Relaxed structures: amorphous SiO2/HfO2 with an oxide layer of 50% Ti and 50% W

Each slab has the added oxide between SiO2 below and HfO2 above. Learned potentials melted, quenched and relaxed it. DFT then relaxed only its middle, for up to 12 steps.

A slab (Hf24O116Si24Ti4W4), relaxed in r2SCAN:
172
Lattice="10.5 0 0 0 10.5 0 0 0 30" pbc="T T F"
O 3.506 0.895 5.197
O 6.03 0.002 5.324
O 0.724 1.404 5.347
O 8.492 1.073 5.425
O 3.828 8.836 5.636
Si 4.524 10.298 5.86
Si 2.151 1.126 6.08
Si 9.848 1.529 6.204
O 1.508 7.546 6.197
Si 7.138 0.727 6.27
O 4.62 3.964 6.309
O 7.426 4.479 6.253
O 1.972 4.996 6.406
O 9.909 5.659 6.487
O 9.697 3.078 6.611
Si 2.565 8.672 6.68
O 6.497 2.115 6.84
O 1.912 10.171 6.801
Si 6.124 3.7 6.912
Si 0.924 6.165 6.871
O 2.488 2.455 6.976
Si 3.104 3.962 6.976
Si 8.919 4.444 6.959
O 4.598 0.019 7.498
O 9.974 0.565 7.517
O 7.571 10.186 7.453
O 3.237 8.404 8.154
Si 8.942 10.105 8.335
O 3.309 4.565 8.441
O 0.801 6.593 8.44
O 6.092 4.233 8.455
O 8.658 4.427 8.577
O 9.435 8.549 8.57
Si 4.135 9.627 8.783
O 7.094 6.667 9.244
Si 7.263 5.023 9.267
O 5.542 8.956 9.264
Si 0.04 7.654 9.378
O 8.755 0.202 9.857
Si 2.841 4.56 9.952
O 1.173 8.599 9.996
O 1.358 3.921 10.098
Si 6.426 7.904 10.12
O 3.286 10.131 10.092
O 3.016 6.091 10.428
O 9.81 6.816 10.549
O 7.122 4.54 10.807
O 3.758 3.67 10.927
O 7.467 8.794 11.003
Si 2.273 9.197 11.013
O 9.484 3.624 11.123
O 5.447 7.164 11.142
Si 8.163 10.243 11.318
Si 0.532 3.811 11.48
Si 3.964 6.749 11.562
O 7.135 0.904 11.853
Si 8.243 4.267 11.936
O 3.143 8.115 11.88
Si 10.053 6.405 12.101
O 1.339 9.921 12.11
O 0.709 5.258 12.235
O 0.923 2.59 12.479
Si 4.158 3.972 12.466
O 9.289 10.014 12.498
O 5.366 2.938 12.629
O 8.688 5.682 12.612
O 4.3 5.596 12.669
Si 6.681 2.054 12.936
O 10.48 7.7 12.922
O 7.825 3.196 13.055
Si 0.163 9.307 13.055
O 2.986 3.659 13.523
O 2.628 0.784 13.796
W 1.848 2.267 14.104
O 6.367 1.367 14.343
O 5.249 9.245 14.509
O 0.65 9.437 14.619
O 0.419 1.979 15.225
Ti 5.325 0.279 15.342
O 3.274 7.948 15.527
O 7.272 8.239 15.618
O 2.976 2.515 15.683
Ti 5.392 7.761 15.69
O 4.672 6.016 15.998
Ti 1.89 9.244 15.98
O 3.562 10.483 16.2
O 2.02 5.231 16.413
W 3.075 6.482 16.841
O 9.076 10.357 16.78
O 6.349 10.491 16.753
O 1.401 0.115 17.077
Ti 10.262 1.507 17.073
W 7.749 9.211 17.095
W 2.989 1.489 17.199
O 1.698 7.886 17.347
O 5.34 8.122 17.41
O 8.972 2.557 17.463
O 4.649 2.116 17.584
O 1.438 2.516 17.631
O 8.682 7.796 17.675
O 3.499 6.379 18.659
O 2.955 1.032 19.097
O 7.134 9.279 19.058
O 10.33 1.269 19.181
O 6.915 1.411 19.302
O 6.846 3.911 19.326
O 10.372 6.587 19.363
O 10.376 9.094 19.424
Hf 5.261 2.613 19.544
O 3.34 3.619 19.473
O 10.377 3.803 19.494
O 6.911 6.732 19.452
Hf 5.171 7.818 19.509
Hf 1.497 7.878 19.523
O 3.361 8.889 19.455
Hf 8.6 2.606 19.566
Hf 1.513 2.567 19.745
Hf 8.707 7.73 19.731
Hf 6.902 0.018 20.794
Hf 3.302 10.386 20.831
O 5.007 1.083 20.88
Hf 3.375 5.087 20.86
Hf 6.872 5.24 20.861
Hf 10.399 5.229 20.874
O 4.952 6.344 20.89
O 1.801 6.353 20.861
Hf 10.343 10.479 20.867
O 8.644 1.14 21.074
O 1.579 1.109 21.17
O 8.653 6.319 21.204
O 5.286 9.072 21.172
O 5.167 3.827 21.306
O 8.563 3.836 21.286
O 1.596 9.067 21.297
O 8.561 9.108 21.302
O 1.612 3.863 21.369
O 3.36 4.981 22.97
O 6.865 4.979 22.966
O 10.375 4.98 22.97
O 3.369 10.229 22.978
O 6.873 10.23 22.98
O 10.374 10.231 22.974
O 3.372 2.453 23.171
O 6.876 2.454 23.168
O 10.375 2.454 23.173
O 3.368 7.704 23.172
O 6.87 7.704 23.163
O 10.368 7.705 23.166
Hf 1.623 3.571 23.459
Hf 5.122 3.57 23.452
Hf 8.626 3.568 23.455
Hf 1.618 8.821 23.459
Hf 5.12 8.821 23.462
Hf 8.62 8.821 23.458
Hf 3.374 0.984 24.562
Hf 6.875 0.987 24.562
Hf 10.374 0.982 24.562
Hf 3.366 6.232 24.556
Hf 6.867 6.234 24.551
Hf 10.368 6.235 24.555
O 1.619 4.941 24.932
O 5.115 4.941 24.921
O 8.619 4.943 24.922
O 1.621 10.19 24.934
O 5.123 10.191 24.935
O 8.627 10.191 24.932
O 1.625 2.133 24.989
O 5.126 2.134 24.981
O 8.624 2.134 24.988
O 1.615 7.384 24.985
O 5.12 7.381 24.984
O 8.616 7.383 24.982

A slab (Hf24O116Si24Ti4W4), relaxed in r2SCAN:
172
Lattice="10.5 0 0 0 10.5 0 0 0 30" pbc="T T F"
O 4.682 3.587 5.336
O 3.889 1.062 5.42
O 7.399 4.626 5.448
O 5.248 6.187 5.413
O 4.439 8.883 5.51
O 2.062 2.992 5.772
Si 5.783 4.693 5.831
O 0.279 1.008 5.852
O 9.86 3.636 6.024
Si 3.622 2.554 6.059
O 8.658 9.953 6.109
O 9.553 6.292 6.182
Si 5.192 7.603 6.208
Si 4.602 10.347 6.217
Si 0.587 2.57 6.344
Si 8.778 4.847 6.348
O 6.201 0.14 6.385
O 6.732 8.081 6.485
O 0.325 8.695 6.619
Si 10.162 10.208 6.65
Si 7.301 9.563 6.887
Si 10.303 7.266 7.273
O 5.727 4.439 7.423
O 4.367 7.405 7.578
O 3.867 2.398 7.678
O 4.069 10.345 7.762
O 8.222 4.952 7.895
O 1.017 6.368 7.889
O 0.714 2.523 7.96
O 10.142 0.188 8.204
O 9.318 7.638 8.517
O 7.586 9.566 8.49
Si 6.739 4.906 8.581
Si 4.22 1.172 8.704
Si 10.347 1.604 8.971
O 8.826 2.208 9.093
Si 4.479 6.776 9.052
O 5.93 6.104 9.223
O 3.239 5.782 9.278
O 5.656 1.201 9.421
Si 1.675 6.21 9.372
Si 8.412 8.547 9.472
O 6.758 3.762 9.7
O 3.078 1.195 9.85
O 0.825 5.029 10.057
O 4.666 8.009 10.116
O 1.725 7.594 10.249
Si 8.003 2.94 10.281
O 7.345 7.72 10.354
O 0.317 1.616 10.534
O 9.469 8.967 10.647
Si 6.027 0.933 10.988
O 8.934 4.069 10.967
Si 5.994 8.295 11.041
O 6.32 9.871 11.211
O 7.337 1.842 11.303
Si 10.323 4.813 11.309
Si 3.194 0.825 11.43
O 2.949 9.731 11.515
Si 2.214 8.305 11.656
O 10.021 6.35 11.795
O 4.703 1.258 11.881
Si 9.901 8.005 11.886
Si 0.603 2.094 12.098
O 2.133 1.613 12.344
O 0.56 3.728 12.269
O 0.806 8.58 12.42
O 3.15 7.333 12.537
O 5.764 7.6 12.466
O 8.783 8.1 13.077
O 10.089 1.443 13.197
Si 4.474 7.614 13.466
O 8.459 5.263 14.086
O 4.399 9.044 14.191
W 9.017 6.84 14.443
O 4.682 6.413 14.512
O 0.249 6.835 14.836
Ti 9.251 1.249 14.856
O 7.486 2.009 14.989
O 4.788 0.921 15.147
O 2.01 0.792 15.364
O 5.1 3.728 15.523
O 2.263 8.296 15.488
Ti 3.329 9.897 15.458
O 8.939 10.129 15.514
O 1.919 3.673 15.621
W 5.855 2.135 15.787
O 8.097 7.489 15.828
Ti 4.755 5.556 16.089
O 10.244 1.951 16.158
W 1.668 2.23 16.477
W 1.214 7.404 16.686
Ti 8.404 9.012 16.947
O 3.215 6.036 16.974
O 6.221 5.955 16.955
O 0.005 8.631 16.975
O 0.192 5.925 17.095
O 3.642 9.873 17.154
O 3.278 2.039 17.349
O 6.888 9.786 17.254
O 6.077 1.905 17.529
O 1.02 2.324 18.407
O 1.849 7.59 18.453
O 8.421 7.317 18.567
O 8.831 9.892 18.743
Hf 3.311 0.561 18.821
O 8.412 4.725 18.848
Hf 6.991 0.577 18.938
O 8.592 1.904 18.861
O 4.942 4.702 18.86
O 4.99 7.308 18.864
O 1.481 10.202 18.909
Hf 10.075 5.883 19.029
Hf 6.685 6.057 18.957
O 1.499 4.989 19.071
Hf 3.319 6.05 19.086
O 5.101 10.309 19.218
Hf 10.29 0.861 19.266
O 3.3 2.257 20.057
O 6.554 2.197 20.25
Hf 8.417 3.339 20.331
Hf 1.52 3.433 20.302
O 10.352 7.434 20.334
Hf 8.558 8.531 20.34
Hf 1.559 8.682 20.337
Hf 4.978 3.433 20.392
Hf 5.022 8.618 20.37
O 6.812 7.458 20.546
O 3.202 7.46 20.598
O 10.347 2.203 20.707
O 7.026 9.986 20.732
O 3.272 4.709 20.843
O 6.738 4.718 20.786
O 10.158 4.684 20.764
O 3.214 9.972 20.782
O 10.275 9.958 20.837
O 1.52 3.562 22.463
O 5.018 3.561 22.462
O 8.514 3.563 22.465
O 1.529 8.812 22.459
O 5.03 8.811 22.464
O 8.525 8.814 22.46
O 1.522 0.841 22.653
O 5.023 0.84 22.66
O 8.522 0.844 22.657
O 1.523 6.09 22.657
O 5.025 6.091 22.659
O 8.524 6.091 22.658
Hf 3.273 4.978 22.944
Hf 6.772 4.976 22.947
Hf 10.272 4.977 22.946
Hf 3.272 10.227 22.943
Hf 6.773 10.227 22.946
Hf 10.272 10.229 22.939
Hf 1.52 2.313 24.046
Hf 5.019 2.315 24.048
Hf 8.519 2.313 24.05
Hf 1.526 7.565 24.045
Hf 5.027 7.564 24.049
Hf 8.526 7.564 24.047
O 3.268 3.612 24.421
O 6.763 3.609 24.424
O 10.265 3.609 24.42
O 3.277 8.863 24.42
O 6.778 8.86 24.422
O 10.275 8.86 24.412
O 3.267 1.169 24.469
O 6.771 1.167 24.474
O 10.272 1.166 24.47
O 3.275 6.421 24.469
O 6.777 6.417 24.474
O 10.276 6.418 24.473

A slab (Hf24O116Si24Ti4W4), relaxed in r2SCAN:
172
Lattice="10.5 0 0 0 10.5 0 0 0 30" pbc="T T F"
O 6.337 0.711 5.325
O 6.951 3.549 5.255
O 4.456 2.57 5.626
O 8.089 6.135 5.581
O 9.718 8.455 5.638
Si 6.037 2.273 5.766
O 7.079 8.586 5.807
O 1.895 8.942 5.789
O 0.237 0.528 5.932
Si 7.242 4.876 6.227
Si 8.378 7.651 6.173
Si 0.393 9.435 6.231
Si 6.135 9.835 6.246
O 2.039 2.406 6.262
O 3.613 6.975 6.316
O 4.548 9.423 6.296
O 5.799 5.492 6.621
Si 3.227 8.515 6.644
Si 0.662 1.818 6.838
O 9.952 2.892 6.753
Si 3.451 2.865 6.881
O 3.433 4.455 7.163
Si 4.321 5.8 7.187
O 6.229 2.314 7.364
O 8.01 4.345 7.572
O 6.647 10.227 7.744
O 8.595 7.397 7.76
O 0.296 9.447 7.844
Si 8.977 3.139 8.036
O 2.76 8.645 8.218
O 3.767 2.085 8.299
Si 6.831 1.205 8.365
O 0.946 1.65 8.449
O 8.358 1.677 8.467
O 4.397 6.359 8.683
Si 1.286 8.733 8.905
O 0.512 7.299 9.082
Si 9.376 7.29 9.175
Si 2.424 1.903 9.258
O 9.688 3.564 9.413
O 5.978 1.297 9.768
O 2.112 3.312 9.938
O 8.905 5.935 9.889
Si 4.055 6.494 10.239
O 3.214 0.91 10.298
O 8.957 8.448 10.252
O 1.317 9.559 10.277
O 2.619 5.832 10.473
Si 9.494 4.621 10.602
O 3.967 8.066 10.583
Si 4.788 1.029 10.853
Si 1.96 4.486 11.016
O 0.427 4.843 11.29
O 5.094 5.768 11.281
O 6.945 7.481 11.564
O 5.183 10.14 11.591
Si 8.402 8.116 11.735
O 8.505 4.218 11.818
Si 1.379 9.732 11.889
O 4.672 2.215 11.964
Si 4.221 8.893 11.962
O 0.823 0.684 12.369
O 2.65 3.96 12.363
Si 5.854 6.661 12.416
O 0.553 8.503 12.497
O 2.859 9.54 12.502
O 9.171 6.906 12.623
O 8.422 9.434 12.673
Si 3.754 2.998 13.047
O 4.817 7.772 12.974
Ti 8.325 4.94 13.493
O 6.599 5.756 13.588
Si 10.44 7.492 13.588
Ti 1.021 1.821 13.806
O 0.183 3.485 13.879
O 4.7 3.94 13.925
O 2.832 2.068 14.043
O 0.944 6.366 14.083
O 6.683 8.633 14.54
O 7.712 3.531 14.632
W 8.148 9.489 14.582
O 7.954 0.777 14.724
O 9.723 8.411 14.741
O 9.235 5.6 14.873
O 4.665 0.254 15.007
O 3.167 7.467 15.074
O 0.16 1.179 15.216
Ti 0.42 4.838 15.16
Hf 5.952 4.35 15.32
Hf 9.071 2.278 15.811
O 5.091 2.836 16.296
O 2.057 5.267 16.311
O 5.047 5.851 16.288
W 4.557 1.106 16.471
O 10.217 3.77 16.464
W 3.348 6.529 16.458
O 8.08 9.352 16.565
O 7.511 4.417 17.201
O 2.908 0.913 17.268
O 5.84 0.476 17.515
O 8.479 1.417 17.488
O 3.042 7.823 17.715
Ti 7.682 10.332 17.93
W 7.381 4.465 18.943
O 6.092 3.2 19.049
O 3.772 5.438 18.952
Hf 2.095 0.931 19.131
O 6.332 9.206 19.147
O 8.822 9.286 19.075
O 0.96 9.678 19.135
O 0.943 2.652 19.164
O 6.357 6.075 19.171
O 8.802 5.995 19.42
O 1.307 6.217 19.4
Hf 2.284 8.139 19.522
O 3.44 2.4 19.663
Hf 2.324 4.291 19.676
Hf 7.651 7.725 19.721
O 8.7 3.529 19.794
O 3.424 10.03 19.798
Hf 4.846 5.972 20.65
Hf 10.137 2.462 20.734
Hf 10.326 6.267 20.741
O 3.839 7.735 20.714
Hf 5.117 9.512 20.683
Hf 10.06 9.709 20.694
O 8.997 0.874 20.774
Hf 5.061 2.747 20.765
O 1.064 0.883 21.143
O 5.813 0.9 21.146
O 9.034 7.903 21.143
O 0.747 4.388 21.176
O 3.608 4.399 21.223
O 6.262 4.429 21.224
O 6.291 7.774 21.245
O 1.016 7.971 21.201
O 5.039 2.635 22.866
O 10.29 2.635 22.859
O 5.04 6.135 22.867
O 10.29 6.136 22.861
O 5.041 9.634 22.866
O 10.291 9.634 22.861
O 2.318 2.63 23.061
O 7.566 2.63 23.062
O 2.318 6.13 23.06
O 7.566 6.131 23.061
O 2.319 9.63 23.058
O 7.568 9.629 23.062
Hf 1.206 0.88 23.345
Hf 1.205 4.38 23.344
Hf 1.205 7.88 23.344
Hf 6.455 0.879 23.351
Hf 6.454 4.38 23.35
Hf 6.454 7.88 23.35
Hf 9.043 2.629 24.445
Hf 9.042 6.13 24.446
Hf 3.79 9.628 24.449
Hf 9.043 9.628 24.448
Hf 3.791 2.628 24.451
Hf 3.79 6.129 24.45
O 5.086 0.882 24.823
O 10.337 0.883 24.818
O 5.086 4.382 24.824
O 10.337 4.381 24.817
O 5.086 7.883 24.824
O 10.338 7.882 24.819
O 2.646 0.879 24.873
O 7.898 0.879 24.873
O 2.645 4.381 24.872
O 7.897 4.38 24.872
O 2.645 7.88 24.871
O 7.897 7.879 24.875

A slab (Hf24O116Si24Ti4W4), relaxed in r2SCAN:
172
Lattice="10.5 0 0 0 10.5 0 0 0 30" pbc="T T F"
O 7.549 8.555 5.231
O 9.002 6.321 5.412
O 10.416 8.448 5.368
O 5.518 10.246 5.575
O 6.22 2.295 5.763
Si 8.935 7.883 5.772
O 3.552 1.296 5.872
O 8.865 1.651 5.956
O 2.024 6.709 6.025
O 2.268 9.375 5.984
O 0.997 1.225 6.101
O 8.237 4.099 6.222
O 0.493 4.634 6.171
Si 5.123 1.172 6.253
Si 1.264 8.144 6.271
Si 6.49 9.203 6.31
Si 9.44 5.14 6.441
Si 2.34 0.419 6.507
Si 7.66 2.62 6.475
Si 10.136 1.412 6.926
Si 1.809 5.321 6.891
O 3.163 4.462 7.193
O 5.609 8.139 7.165
O 8.773 8.165 7.381
O 7.305 10.165 7.358
O 9.89 0.076 7.804
O 0.75 8.021 7.821
O 5.156 1.197 7.891
O 9.471 5.821 7.918
O 10.246 2.674 7.954
O 2.434 0.303 8.117
O 7.465 2.416 8.079
Si 8.641 9.618 8.083
O 1.423 5.681 8.444
O 5.323 3.706 8.591
Si 4.047 4.688 8.585
O 4.529 6.225 8.597
Si 0.167 6.698 8.617
Si 5.025 7.752 8.641
Si 6.013 2.256 8.788
O 3.753 8.69 9.058
Si 2.837 9.984 9.441
Si 10.303 2.828 9.549
O 6.257 7.84 9.705
O 8.427 9.436 9.652
O 1.339 2.547 10.012
O 3.303 4.319 9.974
O 10.32 7.136 10.098
O 9.906 4.277 10.194
O 6.19 1.781 10.316
O 9.308 1.775 10.271
O 1.47 9.693 10.299
O 3.734 0.423 10.405
Si 7.334 8.674 10.579
Si 2.332 3.469 10.924
O 6.502 9.792 11.359
Si 9.815 7.359 11.615
O 8.248 7.801 11.59
Si 6.381 0.867 11.656
O 1.434 4.466 11.827
Si 10.315 4.47 11.781
Si 3.539 0.92 11.939
Si 9.28 1.672 11.895
O 3.09 2.47 11.934
Si 1.002 9.898 11.856
O 10.36 0.505 12.225
O 0.319 8.465 12.29
O 7.763 1.344 12.38
O 9.829 5.902 12.35
O 9.713 3.132 12.519
O 5.038 0.952 12.587
O 2.391 10.431 12.597
O 1.694 5.436 14.699
O 7.449 9.034 14.703
O 1.402 2.108 14.845
O 5.385 0.08 16.119
O 5.465 7.899 16.275
W 6.938 8.993 16.31
W 1.518 5.613 16.37
O 0.09 6.804 16.402
W 1.546 2.37 16.506
O 0.065 3.87 16.665
O 2.476 3.925 16.873
O 2.911 6.642 16.923
O 2.996 1.262 17.005
O 8.074 7.831 17.127
O 8.069 10.463 17.097
O 0.252 1.444 17.475
W 4.525 0.296 17.636
Hf 4.457 7.453 18.003
Ti 9.418 0.279 18.186
Hf 9.733 7.205 18.166
O 3.119 9.385 18.175
Ti 9.706 3.951 18.305
O 5.582 5.911 18.341
O 10.41 9.21 18.281
O 5.59 9.365 18.329
O 5.43 1.619 18.41
O 0.703 5.555 18.447
O 8.576 5.381 18.58
O 8.475 2.597 18.689
O 3.03 7.132 19.715
Hf 1.813 9.36 19.718
O 8.384 0.106 19.819
O 3.027 0.775 19.939
Hf 6.92 2.06 19.946
Hf 6.822 5.847 19.87
O 8.199 7.65 19.888
O 0.178 3.662 19.992
O 0.57 0.539 20.089
O 2.779 3.752 20.126
O 6.073 3.884 20.129
O 0.42 7.458 20.058
O 5.698 7.627 20.159
Hf 1.662 5.609 20.271
O 5.991 0.284 20.448
Ti 1.86 2.142 20.65
Ti 6.913 9.142 20.572
O 8.396 5.52 21.37
O 3.062 9.16 21.359
Hf 9.607 0.371 21.523
O 8.347 2.211 21.454
Hf 4.402 3.939 21.521
Hf 4.198 7.383 21.534
Hf 9.505 7.445 21.526
Hf 4.299 0.404 21.58
Hf 9.486 3.872 21.626
O 3.12 5.642 21.779
O 0.39 5.621 21.945
O 5.621 5.688 21.886
O 8.208 9.162 21.886
O 0.392 2.133 22.04
O 3.033 2.127 22.015
O 5.542 2.185 21.96
O 0.251 9.17 21.985
O 5.542 9.102 22.08
O 4.448 0.401 23.663
O 9.699 0.399 23.655
O 4.443 3.904 23.665
O 9.695 3.907 23.655
O 4.444 7.401 23.664
O 9.696 7.4 23.655
O 1.725 0.396 23.854
O 6.973 0.398 23.856
O 1.723 3.896 23.857
O 6.97 3.9 23.86
O 1.723 7.396 23.859
O 6.972 7.398 23.86
Hf 0.613 2.145 24.139
Hf 5.86 2.148 24.148
Hf 0.609 5.646 24.142
Hf 0.613 9.145 24.14
Hf 5.861 9.149 24.148
Hf 5.858 5.65 24.15
Hf 3.195 0.395 25.246
Hf 8.449 0.397 25.24
Hf 3.193 3.895 25.249
Hf 8.448 3.899 25.242
Hf 3.195 7.395 25.249
Hf 8.449 7.397 25.244
O 4.491 2.149 25.62
O 9.743 2.151 25.609
O 4.488 5.65 25.623
O 9.741 5.651 25.616
O 4.49 9.148 25.62
O 9.743 9.147 25.611
O 2.048 2.144 25.67
O 7.303 2.148 25.67
O 2.047 5.643 25.672
O 7.301 5.649 25.673
O 2.048 9.147 25.67
O 7.302 9.15 25.671

A slab (Hf24O116Si24Ti4W4), relaxed in r2SCAN:
172
Lattice="10.5 0 0 0 10.5 0 0 0 30" pbc="T T F"
O 5.884 4.93 5.309
O 6.747 2.186 5.395
O 7.482 9.965 5.462
O 4.007 6.961 5.594
O 6.456 7.503 5.607
O 4.28 2.982 5.758
O 2.08 8.963 5.802
O 2.395 1.121 5.877
O 1.597 6.34 5.931
Si 5.82 3.424 5.965
O 1.711 3.65 5.961
Si 5.43 6.338 6.037
Si 7.099 0.85 6.262
Si 2.645 7.499 6.283
O 8.898 7.745 6.32
Si 7.484 8.54 6.273
Si 2.865 2.581 6.398
O 9.919 5.189 6.381
Si 1.023 4.974 6.573
Si 1.762 10.338 6.632
O 0.201 0.15 6.962
O 5.765 0.5 7.162
Si 9.241 6.435 7.21
O 8.332 1.097 7.282
O 6.34 3.605 7.506
O 5.428 6.012 7.652
O 7.07 8.876 7.821
O 7.943 5.783 7.902
O 2.886 7.628 7.888
O 3.097 2.569 7.998
Si 9.657 0.679 8.092
O 2.472 10.2 8.076
O 1.308 4.886 8.175
Si 6.574 5.019 8.289
O 10.321 6.966 8.331
Si 6.027 9.979 8.412
Si 3.154 8.936 8.81
O 10.076 2.051 8.886
O 4.735 9.194 8.94
Si 0.564 5.83 9.286
O 9.356 10.16 9.3
Si 3.074 2.56 9.592
O 6.784 0.095 9.68
O 10.067 4.593 9.835
O 6.563 4.875 9.884
Si 0.023 2.975 10.108
O 3.724 1.186 10.192
O 1.598 2.732 10.225
O 2.459 8.716 10.216
O 3.891 3.786 10.274
Si 8.159 10.122 10.401
O 1.634 6.07 10.466
O 9.7 6.681 11.083
O 8.211 8.671 11.059
O 6.738 2.687 11.264
Si 6.639 4.295 11.398
O 9.85 3.035 11.564
O 8.185 0.613 11.68
Si 1.949 8.958 11.722
O 0.316 9.079 11.749
Si 3.891 0.926 11.803
Ti 9.601 4.915 11.827
Si 3.91 3.904 11.912
Si 9.488 8.082 11.881
Si 1.787 6.045 12.112
O 5.444 0.54 12.171
Si 6.863 1.384 12.193
O 7.855 4.925 12.248
O 2.805 10.276 12.212
O 5.33 4.566 12.284
O 3.649 2.395 12.498
O 2.883 4.958 12.499
O 2.221 7.554 12.526
O 0.476 5.453 12.891
O 9.113 7.955 13.451
O 7.174 1.744 13.76
O 2.735 9.141 14.617
O 7.584 9.933 15.017
Ti 8.885 8.669 15.156
O 10.354 9.778 15.209
W 6.604 0.99 15.374
O 5.362 2.499 15.422
O 4.487 7.199 15.385
O 7.264 7.02 15.546
Ti 1.335 8.826 15.594
O 5.108 10.481 15.566
O 2.983 4.184 15.667
O 0.311 7.198 15.678
Ti 4.122 8.912 15.965
W 4.178 3.355 16.539
O 5.467 4.926 16.478
W 5.883 6.704 16.55
O 7.462 1.483 16.814
O 8.939 8.268 17.044
O 2.556 8.78 17.018
O 3.275 1.853 17.069
O 8.886 5.352 17.074
W 10.175 6.566 17.31
O 5.441 8.418 17.253
O 1.019 5.426 17.669
O 4.104 3.822 18.424
O 6.397 6.442 18.457
O 0.704 7.613 18.668
O 9.182 3.243 18.77
O 6.658 3.306 18.816
O 3.552 6.831 18.805
O 3.869 10.263 18.846
O 1.366 10.409 18.849
O 9.162 10.452 18.75
O 6.669 10.377 18.863
Hf 2.643 1.461 19.015
O 1.575 3.242 18.993
O 8.925 6.817 18.983
Hf 8.04 8.807 18.963
Hf 7.926 1.603 19.105
Hf 7.99 4.907 19.055
Hf 2.596 5.055 19.105
Hf 2.624 8.665 19.154
O 4.171 1.729 20.331
Hf 0.035 3.287 20.326
Hf 5.323 3.405 20.321
Hf 5.21 6.816 20.269
Hf 5.284 10.312 20.298
Hf 0.013 10.41 20.35
Hf 10.382 6.945 20.456
O 9.364 1.606 20.631
O 9.408 5.03 20.553
O 4.111 5.058 20.591
O 4.142 8.542 20.599
O 6.656 8.457 20.589
O 9.309 8.71 20.587
O 6.687 5.14 20.733
O 1.4 5.294 20.701
O 1.416 1.545 20.819
O 6.674 1.618 20.784
O 1.397 8.594 20.828
O 5.53 3.355 22.449
O 0.281 6.854 22.445
O 5.532 6.855 22.442
O 0.283 10.368 22.445
O 5.534 10.365 22.447
O 0.279 3.355 22.455
O 2.804 3.354 22.649
O 2.803 6.852 22.633
O 8.055 6.86 22.64
O 2.807 10.358 22.636
O 8.057 10.362 22.643
O 8.055 3.358 22.652
Hf 1.688 1.605 22.935
Hf 6.939 1.609 22.937
Hf 1.687 5.102 22.934
Hf 6.939 5.108 22.931
Hf 1.692 8.606 22.922
Hf 6.942 8.61 22.93
Hf 4.275 3.353 24.032
Hf 9.523 3.357 24.038
Hf 4.272 6.853 24.021
Hf 9.524 6.858 24.027
Hf 4.273 10.355 24.026
Hf 9.527 10.359 24.03
O 0.315 1.605 24.409
O 5.563 1.607 24.406
O 0.314 5.11 24.406
O 5.563 5.107 24.398
O 0.315 8.61 24.389
O 3.125 8.603 24.447
O 5.563 8.606 24.394
O 3.124 1.601 24.461
O 8.376 1.608 24.465
O 3.125 5.108 24.458
O 8.374 5.113 24.46
O 8.376 8.609 24.458
